Relaxed crystal structures

Hf3AgTe (Cmcm), relaxed in r2SCAN+rVV10:
{"group": "Cmcm", "cell": {"a": 5.217, "b": 15.68, "c": 5.28}, "sites": [["Hf", "4c", 0, 0.2439, 0.25], ["Hf", "4c", 0, 0.8488, 0.25], ["Hf", "4c", 0, 0.6419, 0.25], ["Te", "4c", 0, 0.4331, 0.25], ["Ag", "4c", 0, 0.0497, 0.25]]}

Hf3AgTe (P4/nmm), relaxed in r2SCAN+rVV10:
{"group": "P4/nmm", "origin": 2, "cell": {"a": 3.587, "c": 17.283}, "sites": [["Ag", "2c", 0.25, 0.25, 0.0425], ["Hf", "2c", 0.25, 0.25, 0.8711], ["Hf", "2c", 0.25, 0.25, 0.2304], ["Hf", "2c", 0.25, 0.25, 0.6676], ["Te", "2c", 0.25, 0.25, 0.4111]]}

AgCoTe4 (P21/c), relaxed in r2SCAN+rVV10:
{"group": "P2_1/c", "cell": {"a": 6.753, "b": 6.555, "c": 6.581, "beta": 88.64}, "sites": [["Co", "2a", 0, 0, 0], ["Ag", "2d", 0.5, 0, 0.5], ["Te", "4e", 0.3557, 0.3951, 0.3903], ["Te", "4e", 0.0988, 0.6408, 0.8604]]}

AgCoSbTe3 (P21), relaxed in r2SCAN+rVV10:
{"group": "P2_1", "cell": {"a": 6.552, "b": 6.605, "c": 6.547, "beta": 89.77}, "sites": [["Co", "2a", -0.0009, 0, 0.7495], ["Ag", "2a", 0.5072, 0.002, 0.2515], ["Te", "2a", 0.3493, 0.3905, 0.1406], ["Te", "2a", 0.6505, 0.6079, 0.3615], ["Sb", "2a", 0.1015, 0.6427, 0.6083], ["Te", "2a", 0.8958, 0.3632, 0.8877]]}

AgReTe4 (P21/c), relaxed in r2SCAN+rVV10:
{"group": "P2_1/c", "cell": {"a": 6.721, "b": 6.723, "c": 6.687, "beta": 88.2}, "sites": [["Re", "2a", 0, 0, 0], ["Ag", "2d", 0.5, 0, 0.5], ["Te", "4e", 0.364, 0.3848, 0.3956], ["Te", "4e", 0.1005, 0.6352, 0.8611]]}

Ag4Co3ReTe16 (P-1), relaxed in r2SCAN+rVV10:
{"group": "P-1", "cell": {"a": 6.758, "b": 9.352, "c": 9.303, "alpha": 90, "beta": 88.78, "gamma": 88.85}, "sites": [["Re", "1a", 0, 0, 0], ["Co", "1g", 0, 0.5, 0.5], ["Co", "1c", 0, 0.5, 0], ["Co", "1b", 0, 0, 0.5], ["Ag", "2i", 0.5037, 0.25, 0.2508], ["Ag", "2i", 0.4998, 0.2539, 0.7498], ["Te", "2i", 0.3582, 0.3937, 1.0006], ["Te", "2i", 0.3549, 0.8938, 0.4981], ["Te", "2i", 0.3562, 0.4981, 0.3924], ["Te", "2i", 0.362, 1.0027, 0.8885], ["Te", "2i", 0.0986, 0.7462, 0.1138], ["Te", "2i", 0.0995, 0.2501, 0.6067], ["Te", "2i", 0.1034, 0.1136, 0.2517], ["Te", "2i", 0.0989, 0.6075, 0.7487]]}
